Relaxed structures: Os3Y on amorphous SiO2

The learned potential PET-MAD made the oxide and the electrode by melting and quenching. DFT then relaxed the atoms toward forces of 0.1 eV/Å.

A periodic stack of oxide and electrode (O68Os48Si34Y16), relaxed in r2SCAN:
166
Lattice="10.5 0 0 0 10.5 0 0 0 24.6066" pbc="T T T"
Si 6.595 4.905 0.314
Si 3.898 6.042 0.398
O 8.965 2.731 0.465
O 2.972 4.709 0.673
O 5.402 9.768 0.684
O 7.943 9.911 0.784
Si 4.113 0.258 0.888
O 5.358 5.684 0.952
Si 0.346 7.201 0.988
O 0.636 5.609 1.079
O 9.232 7.355 1.101
O 0.935 2.913 1.214
O 3.379 7.282 1.264
O 2.823 9.858 1.264
O 7.815 5.025 1.376
Si 1.603 4.39 1.489
Si 9.947 2.372 1.694
O 9.782 0.778 2.104
O 4.233 1.367 2.079
Si 8.405 6.349 2.061
Si 2.689 8.48 2.074
Si 8.294 0.036 2.239
O 1.122 8.039 2.163
O 7.364 1.308 2.604
O 7.166 7.111 2.759
O 9.53 3.301 2.955
O 1.779 4.368 3.116
O 9.518 6.023 3.181
O 5.729 3.2 3.371
Si 4.533 2.044 3.527
O 3.46 8.761 3.496
O 8.003 9.459 3.469
Si 6.827 2.074 3.923
O 3.484 6.27 4.016
Si 7.317 8.07 4.046
O 3.16 2.474 4.289
O 5.558 1.146 4.497
Si 1.925 3.503 4.474
Si 4.153 7.711 4.531
Si 9.481 3.315 4.569
O 5.76 8.049 4.675
Si 9.648 6.289 4.757
O 8.089 2.49 4.882
O 0.517 2.783 4.966
O 0.715 6.712 5.068
O 8.442 7.384 5.083
Si 2.294 6.242 5.183
O 9.404 4.765 5.336
O 2.176 4.655 5.649
O 3.135 7.538 5.916
Y 0.776 3.946 7.958
Os 7.183 4.621 8.001
Y 6.775 7.547 8.34
Y 2.953 7.802 8.322
Y 4.948 2.311 8.492
Os 4.95 5.372 8.604
Y 8.209 0.181 8.796
Os 8.775 3.1 9.342
Os 0.584 9.422 9.293
Os 2.662 0.24 9.445
Os 5.027 9.873 9.399
Os 8.832 5.664 9.784
Os 0.083 1.419 9.878
Os 2.402 2.61 10.082
Os 0.736 6.707 10.1
Os 3.051 5.154 10.2
Os 6.561 4.189 10.289
Os 9.063 8.228 10.349
Os 0.363 4.151 10.565
Os 4.742 7.309 10.591
Os 6.826 1.643 10.892
Os 6.721 9.336 11.131
Os 7.093 6.639 11.287
Os 4.482 2.888 11.37
Os 3.369 9.234 11.372
Os 9.112 0.085 11.71
Os 0.794 8.791 11.712
Os 9.1 2.615 11.922
Os 4.889 5.279 12.098
Os 2.586 6.928 12.073
Os 4.884 0.458 12.221
Y 1.821 0.98 12.361
Y 9.951 6.183 12.689
Os 6.804 3.543 12.807
Os 8.094 8.288 13.009
Y 2.003 4.028 13.096
Y 5.174 8.132 13.619
Os 7.076 5.895 13.803
Y 7.218 0.808 13.854
Os 10.13 9.541 13.857
Os 4.672 2.509 14.002
Os 2.159 8.909 13.959
Os 10.17 1.552 14.067
Os 8.855 3.744 14.363
Os 4.519 5.189 14.516
Os 4.292 0.092 14.783
Os 2.519 6.582 14.812
Os 2.206 1.284 15.309
Os 0.411 5.408 15.314
Os 6.577 3.843 15.484
Os 8.648 6.533 15.538
Os 8.101 8.917 15.579
Os 2.816 3.646 15.771
Os 0.354 7.923 15.829
Os 0.335 3.004 15.944
Os 0.367 10.41 16.123
Os 5.966 9.744 16.416
Os 8.789 4.42 16.782
Y 5.951 6.493 16.84
Y 8.539 1.312 16.866
Y 2.883 9.074 16.852
Y 4.829 2.068 17.043
Y 1.546 5.438 17.687
Y 8.431 8.406 18.448
Si 5.243 9.6 18.643
O 8.141 0.098 18.726
O 6.835 6.733 18.963
O 1.851 1.953 19.447
O 9.449 2.05 19.405
O 4.466 2.502 19.538
O 6.988 2.394 19.666
Si 8.092 1.212 19.859
Si 0.366 1.971 20.125
O 1.497 5.54 20.076
O 5.712 4.73 20.226
O 5.903 9.639 20.252
Si 3.158 2.092 20.415
Si 5.76 3.141 20.376
Si 6.598 6.112 20.422
O 8.233 8.457 20.666
O 0.336 0.624 21.008
O 0.326 3.338 21.046
O 7.977 5.579 21.149
O 3.191 7.248 21.095
O 7.873 0.516 21.297
O 2.884 3.431 21.323
Si 1.556 4.327 21.273
Si 1.725 6.684 21.292
Si 7.199 9.486 21.288
O 3.437 0.826 21.354
O 5.727 7.068 21.46
O 0.651 7.842 21.516
O 5.55 2.693 21.927
Si 4.358 7.514 22.198
O 1.585 5.476 22.423
Si 0.301 0.385 22.596
O 7.97 2.793 22.643
O 4.098 9.074 22.642
Si 8.463 5.672 22.686
Si 3.314 10.496 22.739
Si 10.297 8.121 22.89
O 6.854 9.219 22.921
O 9.091 7.105 22.978
O 9.813 9.663 22.967
O 1.741 10.323 23.043
O 10.422 1.822 23.243
Si 6.493 2.485 23.223
O 9.578 4.558 23.19
Si 9.312 2.979 23.508
O 4.059 6.536 23.467
O 7.116 5.607 23.571
O 6.534 1.051 23.873
O 3.839 0.878 24.011
O 0.781 7.802 24.157
Si 6.712 10.034 24.321
O 6.105 3.44 24.473

A periodic stack of oxide and electrode (O68Os48Si34Y16), relaxed in r2SCAN:
166
Lattice="10.5 0 0 0 10.5 0 0 0 26.6486" pbc="T T T"
O 2.033 7.07 0.033
O 5.513 4.827 0.187
O 6.726 7.242 0.182
Si 3.333 7.917 0.486
Si 5.255 3.281 0.595
O 9.233 3.558 0.894
Si 0.108 4.417 0.961
Si 5.813 6.2 0.997
O 6.661 2.689 1.112
O 4.387 6.94 1.245
O 1.398 3.493 1.292
O 7.349 9.574 1.281
O 2.976 9.122 1.503
O 4.062 3.257 1.701
Si 8.116 2.79 1.783
O 2.411 1.17 1.956
O 8.654 1.293 2.019
Si 2.577 2.771 2.123
O 10.416 5.523 2.134
O 6.643 5.793 2.339
Si 8.16 10.321 2.447
Si 2.701 10.227 2.631
O 9.458 9.44 2.796
O 7.885 3.569 3.194
O 1.464 9.733 3.536
Si 7.351 5.047 3.591
O 2.44 3.182 3.688
Si 10.267 5.946 3.68
O 3.94 10.435 3.67
O 7.225 10.477 3.756
O 0.233 7.458 3.908
Si 0.065 9.042 3.891
O 8.696 5.813 4.126
O 4.987 7.299 4.343
O 0.821 5.089 4.568
O 6.195 4.926 4.744
O 0.169 1.52 4.852
Si 2.157 4.246 4.872
O 3.513 5.099 5.137
Si 4.939 5.868 5.171
Si 4.045 0.119 5.277
Si 6.926 10.495 5.335
O 10.088 9.522 5.378
O 5.516 0.802 5.592
O 2.779 0.96 5.823
Si 5.259 8.111 5.778
O 6.657 8.955 5.825
Si 9.827 0.528 5.898
Si 1.39 1.765 5.948
O 4.058 9.17 6.011
O 8.222 0.693 6.087
O 1.78 3.312 6.165
O 5.224 6.678 6.601
O 0.384 1.051 7.123
Y 5.116 2.712 9.013
Y 8.729 5.826 8.974
Y 0.797 1.7 9.476
Os 4.296 8.28 10.188
Os 2.065 4.277 10.6
Y 7.222 9.33 10.579
Os 7.019 4.386 10.742
Os 9.81 8.064 10.713
Os 9.918 4.156 10.797
Os 1.841 8.408 10.831
Os 4.718 0.047 10.9
Os 3.226 2.13 10.986
Os 8.773 1.892 11.197
Os 6.278 1.915 11.292
Os 4.603 4.287 11.262
Os 5.838 6.526 11.37
Os 10.248 10.43 11.449
Os 0.657 6.176 11.624
Os 3.171 6.357 11.582
Os 8.352 6.34 11.698
Os 2.234 0.092 11.842
Os 4.614 8.677 12.679
Os 8.368 3.613 12.928
Os 8.836 9.008 13.02
Y 1.166 3.126 13.076
Os 6.761 7.667 13.545
Os 9.259 1.013 13.608
Os 4.674 5.956 13.632
Y 6.394 0.155 13.855
Y 4.985 3.06 13.868
Os 2.066 6.323 13.855
Os 3.403 0.209 14.028
Y 1.003 9.031 14.036
Y 9.682 6.24 14.16
Os 7.066 5.137 14.377
Os 9.005 3.227 15.255
Y 3.971 8.036 15.473
Os 8.466 9.156 15.466
Os 0.214 1.39 15.562
Os 2.71 2.248 15.641
Os 2.853 4.863 15.623
Os 7.924 1.048 16.235
Os 5.21 5.433 16.258
Os 7.327 7.069 16.261
Os 2.256 10.271 16.277
Os 4.739 0.751 16.483
Os 6.805 3.424 16.465
Os 0.748 3.737 16.497
Os 0.836 6.292 16.507
Os 8.965 5.309 16.663
Os 10.284 9.955 16.913
Os 6.544 9.568 17.246
Os 4.409 3.237 17.269
Os 1.415 8.264 17.814
Os 5.493 7.289 17.914
Os 3.888 9.222 17.953
Y 9.28 2.315 18.221
Y 2.391 1.452 18.502
Y 3.029 5.824 18.498
Y 8.835 7.947 18.507
Os 6.416 1.513 18.614
Y 6.806 4.982 19.057
Os 4.777 2.96 19.591
O 8.813 6.023 19.783
Y 5.509 9.734 20.016
Si 0.96 8.195 20.08
O 0.948 1.561 20.446
O 0.156 4.19 20.543
Si 7.539 1.345 20.642
O 9.837 8.688 20.603
O 9.031 2.217 20.76
Si 9.995 5.687 20.817
O 0.795 6.686 20.874
O 1.798 9.383 21.017
Si 10.482 2.733 21.2
O 5.623 4.024 21.222
O 7.923 10.266 21.271
Si 1.32 0.312 21.553
Si 9.244 9.539 21.859
O 6.927 1.865 22.095
O 3.717 6.518 22.078
O 10.407 0.095 22.327
O 9.223 5.606 22.262
O 6.608 6.564 22.349
O 2.452 1.144 22.379
Si 6.188 3.226 22.509
O 2.815 3.989 22.558
O 0.513 2.794 22.749
Si 5.118 6.833 22.936
Si 2.108 2.604 23.075
Si 7.821 5.678 23.063
Si 3.241 5.405 23.231
O 8.93 8.637 23.168
O 7.243 4.198 23.315
O 5.086 8.384 23.451
O 5.045 2.736 23.557
O 4.687 5.658 24.029
O 2.094 5.768 24.3
O 4.372 0.286 24.387
O 8.207 6.468 24.434
Si 9.155 7.788 24.526
Si 4.252 1.881 24.645
O 2.675 2.357 24.576
O 0.2 7.408 24.768
Si 4.913 9.323 24.774
Si 1.183 6.358 25.491
O 6.322 9.518 25.527
O 3.912 8.566 25.781
O 8.724 8.624 25.85
O 4.796 2.266 26.098
O 0.35 5.158 26.2
Si 7.282 8.734 26.555

A periodic stack of oxide and electrode (O68Os48Si34Y16), relaxed in r2SCAN:
166
Lattice="10.5 0 0 0 10.5 0 0 0 27.3173" pbc="T T T"
O 4.893 1.63 0.031
Si 9.249 7.62 0.851
O 2.721 0.831 1.139
O 7.711 8.075 1.083
Si 6.323 8.905 1.244
O 6.446 0.038 1.379
Si 5.645 1.442 1.459
O 10.133 8.825 1.451
O 9.784 6.288 1.634
O 0.45 0.677 2.045
O 6.383 2.855 1.952
O 1.901 5.632 2.327
Si 1.954 1.053 2.537
O 5.653 8.396 2.611
Si 10.096 9.948 2.573
O 4.563 1.628 2.722
O 4.103 4.3 2.651
Si 0.349 5.81 2.764
Si 5.145 3.138 3.047
O 8.626 10.443 3.041
O 1.599 2.442 3.359
O 10.334 4.42 3.41
Si 3.135 5.389 3.379
O 2.624 0.035 3.6
O 3.972 6.738 3.619
Si 5.359 7.492 3.911
O 0.433 6.92 3.95
O 0.254 9.468 3.968
O 6.556 6.38 4.144
O 9.445 2.171 4.197
Si 0.307 3.07 4.166
Si 8.503 0.864 4.374
O 6.908 1.013 4.561
O 5.466 3.364 4.59
O 2.568 4.916 4.826
O 5.339 8.405 5.235
Si 2.885 10.319 5.177
O 8.891 6.5 5.442
O 4.276 0.644 5.527
Si 7.351 6.088 5.523
Si 10.424 6.962 5.457
Si 0.129 9.869 5.516
O 9.191 0.128 5.7
O 0.755 3.37 5.736
Si 5.866 0.778 5.809
O 2.849 8.859 5.764
O 1.386 0.367 5.925
O 7.239 4.543 6.02
Si 5.868 3.621 6.136
O 0.073 8.402 6.246
Si 1.808 4.636 6.28
O 0.691 5.936 6.448
O 6.529 10.023 6.636
O 6.157 2.104 6.736
O 6.753 7.02 6.717
Si 5.788 8.446 6.864
O 4.848 4.446 7.02
Y 2.497 8.75 7.916
Y 0.764 2.323 8.177
Os 2.804 4.642 8.51
Y 5.823 5.741 8.528
Y 7.543 0.297 8.61
Y 9.969 6.233 8.706
Os 5.197 8.542 9.13
Os 8.786 3.358 9.531
Os 3.93 0.558 9.611
Os 3.529 6.839 9.934
Os 9.729 9.4 9.94
Os 3.035 2.741 9.954
Os 1.419 0.228 10.126
Os 7.542 8.005 10.079
Os 1.172 7.937 10.313
Os 1.477 5.332 10.48
Os 7.792 5.553 10.568
Os 9.736 1.414 10.788
Y 6.64 2.499 10.964
Os 5.801 10.219 11.046
Os 3.311 9.191 11.078
Os 9.821 3.984 11.737
Y 4.157 4.679 11.772
Os 8.227 10.034 11.811
Os 1.39 2.329 11.911
Y 9.598 7.082 12.204
Os 4.04 1.582 12.307
Y 5.848 7.584 12.334
Os 2.4 7.014 12.486
Os 7.415 4.832 12.905
Y 0.715 9.639 13.01
Os 1.382 4.773 13.055
Os 6.355 0.356 13.371
Os 3.6 9.678 13.456
Os 5.924 2.83 13.711
Y 9.178 1.97 13.817
Os 2.012 1.316 14.098
Os 9.643 5.126 14.228
Os 3.428 3.51 14.317
Os 8.066 9.191 14.301
Os 5.34 5.364 14.556
Os 3.979 7.37 14.658
Os 7.656 6.701 14.784
Os 1.628 6.503 14.878
Os 4.375 1.137 15.033
Os 5.555 9.229 15.269
Os 7.619 3.825 15.423
Os 10.127 7.611 15.469
Os 1.003 4.174 15.851
Os 9.681 9.936 15.922
Os 0.54 1.386 16.168
Os 5.213 3.363 16.238
Y 2.455 9.566 16.333
Os 3.363 5.314 16.449
Os 2.774 2.466 16.537
Y 7.022 1.011 16.686
Os 9.024 5.593 16.761
Os 9.418 3.068 16.901
Os 6.295 5.799 16.861
Os 4.837 7.628 17.018
Y 8.003 8.27 17.785
Os 7.354 3.847 17.993
Y 0.902 6.358 17.954
Y 4.528 4.155 18.849
O 7.632 9.458 19.598
Si 0.031 8.744 20.005
O 0.081 10.407 20.3
O 1.58 8.392 20.623
O 6.9 7.261 20.707
Si 7.809 8.654 20.958
O 4.245 7.928 21.123
O 4.998 5.396 21.189
O 2.491 6.052 21.168
O 9.386 8.265 21.175
O 0.774 2.166 21.471
Si 5.53 6.967 21.474
Si 2.667 7.658 21.504
O 3.033 3.596 21.634
Si 0.288 0.619 21.708
Si 3.557 5.096 21.941
Si 1.644 3.136 22.407
O 7.208 9.22 22.398
O 9.561 0.514 22.84
O 1.306 10.327 22.776
O 0.857 4.484 22.914
O 5.822 7.142 23.068
O 2.501 7.773 23.127
O 3.717 5.498 23.494
O 2.114 2.372 23.74
Si 6.66 8.4 23.687
Si 0.112 10.31 23.92
Si 2.983 6.745 24.294
Si 0.566 5.032 24.441
O 9.81 6.067 24.422
O 10.261 8.84 24.501
O 7.857 7.823 24.605
O 5.673 9.247 24.672
O 1.761 5.975 25.02
Si 9.391 7.544 25
O 0.419 0.883 25.124
Si 1.326 2.243 25.149
O 0.477 3.646 25.33
O 3.808 7.562 25.416
Si 4.627 8.899 25.875
O 2.484 2.088 26.25
O 3.613 10.146 26.172
O 9.538 7.445 26.605
Si 3.415 1.028 27.022
O 5.417 8.582 27.256
